Relaxed structures from a DFT study of the etch step *Ga + *OH + HF(g) + H2O(g) → *Ga-F + H2O(g) + H2O(g) (HF turning OH into H2O, with H2O as the proton's relay, with its F going to Ga) on amorphous InGaZnO4 with 6.9 OH per nm²

They can include metastable forms and reference structures, such as a clean host or a free molecule. Learned potentials proposed many of the starting structures, and made any amorphous part.

A slab (FGa12H17In12O56Zn12), relaxed in r2SCAN+rVV10 with the first 49 atoms held:
110
Lattice="10.829 0 0 0.3179 10.7511 0 0 0 27.5" pbc="T T F"
H 6.159 1.301 6.038
H 9.985 6.903 6
O 6.706 1.677 6.732
H 1.831 8.44 6.737
O 10.09 6.826 6.95
O 8.868 9.608 7.05
H 6.772 5.285 7.134
O 2.513 8.651 7.381
H 3.297 10.146 7.561
Zn 3.717 7.121 7.902
Zn 6.086 3.032 8.03
O 6.423 4.947 7.963
O 2.601 5.678 8.016
In 7.698 0.346 8.124
Zn 0.766 6.134 8.088
Ga 9.493 8.29 8.071
O 3.888 10.652 8.162
O 5.386 7.717 8.442
O 4.489 2.702 9.114
O 0.259 7.92 9.051
O 1.716 3.176 9.243
Zn 1.709 9.127 9.236
Ga 4.83 9.322 9.173
O 7.258 2.042 9.269
In 2.622 1.39 9.402
H 9.552 5.044 9.396
O 10.501 5.272 9.447
O 6.345 10.305 9.376
O 8.415 7.617 9.45
In 3.377 4.463 9.578
In 6.727 6.307 9.645
O 9.246 10.389 9.787
O 0.994 0.127 9.881
O 3.435 8.629 10.243
In 5.629 1.426 10.6
O 8.09 4.944 10.619
O 4.987 5.459 10.582
Ga 10.218 0.599 10.681
O 9.913 2.411 10.734
Zn 8.079 2.971 10.749
In 10.23 7.105 10.838
In 7.68 9.351 10.783
In 0.573 3.853 10.89
O 3.678 0.929 11.12
O 2.184 5.177 11.183
Zn 4.381 7.154 11.381
O 6.287 7.765 11.385
O 6.467 2.804 11.964
Zn 2.419 8.977 11.968
O 0.565 8.508 11.877
O 6.587 0.077 11.971
O 1.535 2.36 12.132
O 10.403 5.541 12.213
Zn 5.672 4.572 12.286
Ga 8.679 4.985 12.433
O 8.768 8.321 12.444
O 9.968 0.345 12.523
Ga 2.896 1.199 12.86
O 3.292 7.319 12.901
Ga 7.117 7.548 13.081
Ga 10.279 9.339 13.08
O 8.919 3.312 13.19
O 7.185 5.721 13.217
In 2.294 5.431 13.28
O 3.045 10.11 13.328
In 10.755 2.178 13.471
In 6.525 1.252 13.603
O 4.247 4.602 13.636
O 4.445 1.659 13.866
Zn 4.1 8.599 14.147
O 6 8.49 14.181
O 1.627 1.337 14.477
O 0.985 4.056 14.545
Ga 4.736 3.258 14.758
O 1.284 6.589 14.818
O 10.817 9.619 14.822
O 6.597 2.944 15
Ga 8.394 3.344 14.988
O 7.399 0.025 15.074
Zn 1.898 10.282 15.135
H 1.83 7.265 15.271
O 9.703 2.086 15.419
O 8.374 7.943 15.49
O 9.097 4.923 15.564
Ga 7.001 9.173 15.583
Zn 9.199 0.294 15.738
O 2.893 8.672 15.721
Ga 0.196 5.333 15.764
In 1.648 2.598 16.094
Zn 10.297 8.42 16.245
O 3.68 3.254 16.277
Ga 8.483 6.397 16.497
H 3.342 8.702 16.572
O 10.297 6.673 16.955
O 1.613 0.691 17.066
H 4.162 2.954 17.096
O 5.98 9.159 17.094
O 0.88 4.22 17.177
O 10.045 10.061 17.344
O 7.029 6.376 17.55
H 6.079 8.288 17.51
H 0.823 0.448 17.57
H 3.14 0.229 17.806
H 4.918 10.252 17.783
H 6.827 5.549 17.993
H 0.534 4.306 18.067
H 9.43 10.015 18.081
O 4.015 0.15 18.254
H 4.554 1.363 18.322
F 4.904 2.348 18.328

A slab (FGa12H17In12O56Zn12), relaxed in r2SCAN+rVV10 with the first 49 atoms held:
110
Lattice="10.829 0 0 0.3179 10.7511 0 0 0 27.5" pbc="T T F"
H 6.159 1.301 6.038
H 9.985 6.903 6
O 6.706 1.677 6.732
H 1.831 8.44 6.737
O 10.09 6.826 6.95
O 8.868 9.608 7.05
H 6.772 5.285 7.134
O 2.513 8.651 7.381
H 3.297 10.146 7.561
Zn 3.717 7.121 7.902
Zn 6.086 3.032 8.03
O 6.423 4.947 7.963
O 2.601 5.678 8.016
In 7.698 0.346 8.124
Zn 0.766 6.134 8.088
Ga 9.493 8.29 8.071
O 3.888 10.652 8.162
O 5.386 7.717 8.442
O 4.489 2.702 9.114
O 0.259 7.92 9.051
O 1.716 3.176 9.243
Zn 1.709 9.127 9.236
Ga 4.83 9.322 9.173
O 7.258 2.042 9.269
In 2.622 1.39 9.402
H 9.552 5.044 9.396
O 10.501 5.272 9.447
O 6.345 10.305 9.376
O 8.415 7.617 9.45
In 3.377 4.463 9.578
In 6.727 6.307 9.645
O 9.246 10.389 9.787
O 0.994 0.127 9.881
O 3.435 8.629 10.243
In 5.629 1.426 10.6
O 8.09 4.944 10.619
O 4.987 5.459 10.582
Ga 10.218 0.599 10.681
O 9.913 2.411 10.734
Zn 8.079 2.971 10.749
In 10.23 7.105 10.838
In 7.68 9.351 10.783
In 0.573 3.853 10.89
O 3.678 0.929 11.12
O 2.184 5.177 11.183
Zn 4.381 7.154 11.381
O 6.287 7.765 11.385
O 6.467 2.804 11.964
Zn 2.419 8.977 11.968
O 0.573 8.492 11.887
O 6.601 0.083 11.975
O 1.536 2.356 12.11
O 10.385 5.52 12.211
Zn 5.676 4.579 12.297
O 8.778 8.324 12.429
O 9.969 0.341 12.521
Ga 8.672 4.934 12.469
Ga 2.903 1.197 12.86
O 3.308 7.319 12.91
Ga 7.135 7.542 13.072
Ga 10.288 9.337 13.079
O 7.179 5.719 13.215
O 8.887 3.265 13.268
In 2.31 5.433 13.276
O 3.05 10.107 13.324
In 10.755 2.183 13.44
In 6.582 1.303 13.578
O 4.252 4.596 13.651
O 4.47 1.635 13.848
Zn 4.118 8.622 14.135
O 6.023 8.5 14.18
O 1.659 1.356 14.448
O 1 4.084 14.526
Ga 4.72 3.221 14.745
O 1.315 6.623 14.823
O 10.841 9.639 14.818
O 6.589 2.973 14.972
O 7.459 0.088 15.078
Ga 8.417 3.315 15.139
Zn 1.927 10.313 15.167
H 1.874 7.289 15.278
O 8.424 7.956 15.373
O 9.832 2.108 15.455
O 9.135 4.975 15.463
Ga 7.076 9.214 15.514
Zn 9.274 0.321 15.742
Ga 0.223 5.359 15.733
O 2.935 8.695 15.73
In 1.493 2.568 16.094
Zn 10.346 8.424 16.214
O 3.623 3.124 16.256
Ga 8.516 6.428 16.396
H 3.393 8.767 16.573
O 10.3 6.69 16.944
O 1.452 0.674 17.021
H 3.999 3.584 17.017
O 6.177 8.983 17.093
O 0.896 4.265 17.2
F 7.987 3.111 17.303
O 9.999 10.03 17.35
H 0.664 0.418 17.519
H 7.059 3.463 17.538
O 7.068 6.315 17.495
H 6.625 7.187 17.522
H 6.07 9.784 17.612
H 6.274 5.109 17.747
O 5.889 4.155 17.903
H 0.298 4.243 17.953
H 9.34 9.949 18.045
H 5.786 4.075 18.857

A slab (FGa12H17In12O56Zn12), relaxed in r2SCAN+rVV10 with the first 49 atoms held:
110
Lattice="10.829 0 0 0.3179 10.7511 0 0 0 27.5" pbc="T T F"
H 6.159 1.301 6.038
H 9.985 6.903 6
O 6.706 1.677 6.732
H 1.831 8.44 6.737
O 10.09 6.826 6.95
O 8.868 9.608 7.05
H 6.772 5.285 7.134
O 2.513 8.651 7.381
H 3.297 10.146 7.561
Zn 3.717 7.121 7.902
Zn 6.086 3.032 8.03
O 6.423 4.947 7.963
O 2.601 5.678 8.016
In 7.698 0.346 8.124
Zn 0.766 6.134 8.088
Ga 9.493 8.29 8.071
O 3.888 10.652 8.162
O 5.386 7.717 8.442
O 4.489 2.702 9.114
O 0.259 7.92 9.051
O 1.716 3.176 9.243
Zn 1.709 9.127 9.236
Ga 4.83 9.322 9.173
O 7.258 2.042 9.269
In 2.622 1.39 9.402
H 9.552 5.044 9.396
O 10.501 5.272 9.447
O 6.345 10.305 9.376
O 8.415 7.617 9.45
In 3.377 4.463 9.578
In 6.727 6.307 9.645
O 9.246 10.389 9.787
O 0.994 0.127 9.881
O 3.435 8.629 10.243
In 5.629 1.426 10.6
O 8.09 4.944 10.619
O 4.987 5.459 10.582
Ga 10.218 0.599 10.681
O 9.913 2.411 10.734
Zn 8.079 2.971 10.749
In 10.23 7.105 10.838
In 7.68 9.351 10.783
In 0.573 3.853 10.89
O 3.678 0.929 11.12
O 2.184 5.177 11.183
Zn 4.381 7.154 11.381
O 6.287 7.765 11.385
O 6.467 2.804 11.964
Zn 2.419 8.977 11.968
O 0.568 8.498 11.886
O 6.591 0.079 11.974
O 1.54 2.345 12.099
O 10.4 5.541 12.214
Zn 5.68 4.582 12.281
Ga 8.679 4.985 12.436
O 8.77 8.323 12.43
O 9.961 0.341 12.518
Ga 2.889 1.187 12.86
O 3.291 7.315 12.9
Ga 7.125 7.554 13.092
Ga 10.279 9.337 13.079
O 8.892 3.288 13.164
O 7.181 5.723 13.215
In 2.296 5.43 13.28
O 3.042 10.107 13.326
In 10.759 2.177 13.43
In 6.529 1.254 13.602
O 4.264 4.616 13.647
O 4.447 1.651 13.879
Zn 4.087 8.607 14.148
O 5.99 8.511 14.168
O 1.641 1.344 14.449
O 0.963 4.063 14.493
Ga 4.707 3.247 14.745
O 10.804 9.624 14.822
O 1.387 6.549 14.9
Ga 8.411 3.344 14.968
O 7.393 0.059 15.107
O 6.589 2.94 15.06
Zn 1.886 10.297 15.186
H 1.9 7.262 15.338
O 9.73 2.092 15.393
O 8.358 7.923 15.369
O 9.124 4.934 15.466
Ga 7.01 9.178 15.559
O 2.917 8.689 15.738
Zn 9.218 0.31 15.753
Ga 0.213 5.324 15.761
In 1.483 2.554 16.097
Zn 10.285 8.412 16.221
O 3.613 3.189 16.268
Ga 8.472 6.389 16.39
H 3.392 8.773 16.572
H 3.703 3.932 16.875
O 10.259 6.672 16.91
O 1.417 0.653 16.987
H 6.79 3.027 16.99
O 6.068 8.94 17.096
O 0.836 4.2 17.207
O 9.946 10.013 17.336
O 7.03 6.013 17.403
H 0.671 0.428 17.56
H 6.521 6.814 17.596
H 6.026 9.714 17.663
O 7.167 3.394 17.81
H 10.933 3.976 17.812
H 6.988 4.366 17.774
H 9.351 9.979 18.088
H 8.583 3.146 18.163
F 9.526 3.013 18.417

A slab (FGa12H13In12O54Zn12), relaxed in r2SCAN+rVV10 with the first 49 atoms held:
104
Lattice="10.829 0 0 0.3179 10.7511 0 0 0 27.5" pbc="T T F"
H 6.159 1.301 6.038
H 9.985 6.903 6
O 6.706 1.677 6.732
H 1.831 8.44 6.737
O 10.09 6.826 6.95
O 8.868 9.608 7.05
H 6.772 5.285 7.134
O 2.513 8.651 7.381
H 3.297 10.146 7.561
Zn 3.717 7.121 7.902
Zn 6.086 3.032 8.03
O 6.423 4.947 7.963
O 2.601 5.678 8.016
In 7.698 0.346 8.124
Zn 0.766 6.134 8.088
Ga 9.493 8.29 8.071
O 3.888 10.652 8.162
O 5.386 7.717 8.442
O 4.489 2.702 9.114
O 0.259 7.92 9.051
O 1.716 3.176 9.243
Zn 1.709 9.127 9.236
Ga 4.83 9.322 9.173
O 7.258 2.042 9.269
In 2.622 1.39 9.402
H 9.552 5.044 9.396
O 10.501 5.272 9.447
O 6.345 10.305 9.376
O 8.415 7.617 9.45
In 3.377 4.463 9.578
In 6.727 6.307 9.645
O 9.246 10.389 9.787
O 0.994 0.127 9.881
O 3.435 8.629 10.243
In 5.629 1.426 10.6
O 8.09 4.944 10.619
O 4.987 5.459 10.582
Ga 10.218 0.599 10.681
O 9.913 2.411 10.734
Zn 8.079 2.971 10.749
In 10.23 7.105 10.838
In 7.68 9.351 10.783
In 0.573 3.853 10.89
O 3.678 0.929 11.12
O 2.184 5.177 11.183
Zn 4.381 7.154 11.381
O 6.287 7.765 11.385
O 6.467 2.804 11.964
Zn 2.419 8.977 11.968
O 0.557 8.508 11.886
O 6.583 0.075 11.97
O 1.54 2.359 12.115
O 10.403 5.542 12.21
Zn 5.675 4.572 12.288
Ga 8.683 4.982 12.433
O 9.968 0.34 12.525
O 8.756 8.315 12.478
Ga 2.895 1.189 12.866
O 3.305 7.321 12.904
Ga 7.094 7.533 13.064
Ga 10.279 9.337 13.101
O 8.913 3.303 13.185
O 7.186 5.712 13.214
In 2.313 5.431 13.278
O 3.054 10.106 13.321
In 10.757 2.177 13.445
In 6.542 1.258 13.602
O 4.269 4.613 13.657
O 4.453 1.659 13.876
O 6.009 8.445 14.204
Zn 4.097 8.617 14.163
O 1.631 1.328 14.45
O 0.973 4.066 14.522
Ga 4.743 3.246 14.76
O 1.34 6.595 14.826
O 10.784 9.593 14.856
O 7.451 0.002 15.023
O 6.613 2.948 15.012
Ga 8.412 3.379 14.988
Zn 1.88 10.292 15.203
H 1.861 7.286 15.287
O 9.73 2.119 15.433
O 9.13 4.97 15.52
Ga 6.955 9.212 15.593
Zn 9.223 0.314 15.734
Ga 0.22 5.367 15.74
O 2.921 8.705 15.745
O 8.273 7.977 15.851
In 1.523 2.564 16.086
O 3.629 3.209 16.267
Zn 10.238 8.45 16.339
Ga 8.506 6.334 16.643
H 3.43 8.846 16.554
H 3.667 4.005 16.809
F 5.724 9.475 16.845
O 1.405 0.687 17.006
O 10.34 6.669 16.975
O 0.989 4.289 17.167
O 9.999 10.118 17.392
H 0.627 0.448 17.529
O 7.192 5.836 17.746
H 0.583 4.377 18.034
H 7.307 4.947 18.09
H 9.339 10.069 18.088

A slab (FGa12H13In12O54Zn12), relaxed in r2SCAN+rVV10 with the first 49 atoms held:
104
Lattice="10.829 0 0 0.3179 10.7511 0 0 0 27.5" pbc="T T F"
H 6.16 1.3 6.04
H 9.98 6.9 6
O 6.71 1.68 6.73
H 1.83 8.44 6.74
O 10.09 6.83 6.95
O 8.87 9.61 7.05
H 6.77 5.29 7.13
O 2.51 8.65 7.38
H 3.3 10.15 7.56
Zn 3.72 7.12 7.9
Zn 6.09 3.03 8.03
O 6.42 4.95 7.96
O 2.6 5.68 8.02
In 7.7 0.35 8.12
Zn 0.77 6.13 8.09
Ga 9.49 8.29 8.07
O 3.89 10.65 8.16
O 5.39 7.72 8.44
O 0.26 7.92 9.05
O 4.49 2.7 9.11
O 1.72 3.18 9.24
Zn 1.71 9.13 9.24
Ga 4.83 9.32 9.17
O 7.26 2.04 9.27
In 2.62 1.39 9.4
H 9.55 5.04 9.4
O 10.5 5.27 9.45
O 8.42 7.62 9.45
O 6.35 10.31 9.38
In 3.38 4.46 9.58
In 6.73 6.31 9.65
O 9.25 10.39 9.79
O 0.99 0.13 9.88
O 3.44 8.63 10.24
In 5.63 1.43 10.6
O 8.09 4.94 10.62
O 4.99 5.46 10.58
Ga 10.22 0.6 10.68
O 9.91 2.41 10.73
Zn 8.08 2.97 10.75
In 10.23 7.1 10.84
In 7.68 9.35 10.78
In 0.57 3.85 10.89
O 3.68 0.93 11.12
O 2.18 5.18 11.18
Zn 4.38 7.15 11.38
O 6.29 7.77 11.38
O 6.47 2.8 11.96
Zn 2.42 8.98 11.97
O 0.569 8.499 11.883
O 6.584 0.074 11.973
O 1.538 2.358 12.112
O 10.4 5.534 12.215
Zn 5.677 4.572 12.289
Ga 8.68 4.973 12.438
O 8.769 8.32 12.438
O 9.97 0.342 12.522
Ga 2.897 1.195 12.862
O 3.302 7.319 12.904
Ga 7.122 7.541 13.078
Ga 10.282 9.335 13.081
O 8.909 3.291 13.19
O 7.183 5.714 13.21
In 2.305 5.429 13.276
O 3.05 10.109 13.325
In 10.757 2.174 13.444
In 6.535 1.258 13.596
O 4.262 4.606 13.653
O 4.449 1.656 13.876
Zn 4.097 8.616 14.148
O 6.002 8.485 14.186
O 1.642 1.342 14.451
O 0.97 4.064 14.526
Ga 4.737 3.245 14.761
O 1.329 6.59 14.832
O 10.815 9.619 14.825
O 6.602 2.937 15.003
Ga 8.402 3.345 14.996
O 7.437 0.035 15.056
Zn 1.889 10.3 15.181
H 1.863 7.277 15.284
O 9.741 2.105 15.435
O 8.396 7.901 15.419
O 9.124 4.921 15.534
Ga 7.069 9.167 15.526
Zn 9.236 0.308 15.743
Ga 0.208 5.35 15.747
O 2.919 8.699 15.737
In 1.513 2.566 16.092
Zn 10.286 8.407 16.23
O 3.625 3.184 16.269
Ga 8.472 6.373 16.48
H 3.361 8.787 16.589
H 3.73 3.918 16.883
O 10.291 6.667 16.943
O 1.4 0.677 16.999
F 6.188 9.057 17.072
O 0.969 4.282 17.185
O 9.935 10.019 17.347
O 7.054 6.06 17.513
H 0.644 0.435 17.55
H 6.575 6.886 17.653
H 0.497 4.33 18.021
H 9.265 9.95 18.032

A slab (FGa12H13In12O54Zn12), relaxed in r2SCAN+rVV10 with the first 49 atoms held:
104
Lattice="10.829 0 0 0.3179 10.7511 0 0 0 27.5" pbc="T T F"
H 6.159 1.301 6.038
H 9.985 6.903 6
O 6.706 1.677 6.732
H 1.831 8.44 6.737
O 10.09 6.826 6.95
O 8.868 9.608 7.05
H 6.772 5.285 7.134
O 2.513 8.651 7.381
H 3.297 10.146 7.561
Zn 3.717 7.121 7.902
Zn 6.086 3.032 8.03
O 6.423 4.947 7.963
O 2.601 5.678 8.016
In 7.698 0.346 8.124
Zn 0.766 6.134 8.088
Ga 9.493 8.29 8.071
O 3.888 10.652 8.162
O 5.386 7.717 8.442
O 4.489 2.702 9.114
O 0.259 7.92 9.051
O 1.716 3.176 9.243
Zn 1.709 9.127 9.236
Ga 4.83 9.322 9.173
O 7.258 2.042 9.269
In 2.622 1.39 9.402
H 9.552 5.044 9.396
O 10.501 5.272 9.447
O 6.345 10.305 9.376
O 8.415 7.617 9.45
In 3.377 4.463 9.578
In 6.727 6.307 9.645
O 9.246 10.389 9.787
O 0.994 0.127 9.881
O 3.435 8.629 10.243
In 5.629 1.426 10.6
O 8.09 4.944 10.619
O 4.987 5.459 10.582
Ga 10.218 0.599 10.681
O 9.913 2.411 10.734
Zn 8.079 2.971 10.749
In 10.23 7.105 10.838
In 7.68 9.351 10.783
In 0.573 3.853 10.89
O 3.678 0.929 11.12
O 2.184 5.177 11.183
Zn 4.381 7.154 11.381
O 6.287 7.765 11.385
O 6.467 2.804 11.964
Zn 2.419 8.977 11.968
O 0.557 8.508 11.887
O 6.583 0.075 11.97
O 1.54 2.358 12.115
O 10.401 5.539 12.209
Zn 5.675 4.573 12.289
Ga 8.682 4.979 12.437
O 9.965 0.34 12.525
O 8.757 8.314 12.48
Ga 2.895 1.188 12.866
O 3.305 7.322 12.903
Ga 7.092 7.536 13.065
Ga 10.277 9.338 13.102
O 8.907 3.297 13.19
O 7.184 5.713 13.213
In 2.315 5.433 13.277
O 3.055 10.106 13.32
In 10.754 2.179 13.442
In 6.55 1.264 13.597
O 4.268 4.611 13.659
O 4.454 1.653 13.879
O 6.012 8.429 14.216
Zn 4.099 8.617 14.166
O 1.622 1.325 14.45
O 0.977 4.068 14.517
Ga 4.74 3.243 14.76
O 1.338 6.6 14.82
O 10.776 9.598 14.858
O 7.446 0.012 15.027
O 6.61 2.948 15.014
Ga 8.41 3.382 14.999
Zn 1.885 10.286 15.2
H 1.862 7.287 15.286
O 9.737 2.131 15.443
O 9.127 4.995 15.475
Ga 6.903 9.243 15.624
Zn 9.219 0.322 15.73
Ga 0.224 5.371 15.729
O 2.905 8.689 15.74
O 8.24 8.015 15.9
In 1.505 2.563 16.085
O 3.628 3.173 16.27
Zn 10.229 8.471 16.354
H 3.465 8.847 16.514
Ga 8.52 6.349 16.597
O 5.582 9.525 16.834
H 3.71 3.926 16.866
O 1.431 0.688 17.013
O 10.334 6.679 16.964
H 5.537 10.441 17.122
O 0.967 4.288 17.164
O 10.017 10.143 17.396
H 0.651 0.443 17.532
F 7.308 5.693 17.683
H 0.524 4.358 18.014
H 9.372 10.102 18.106
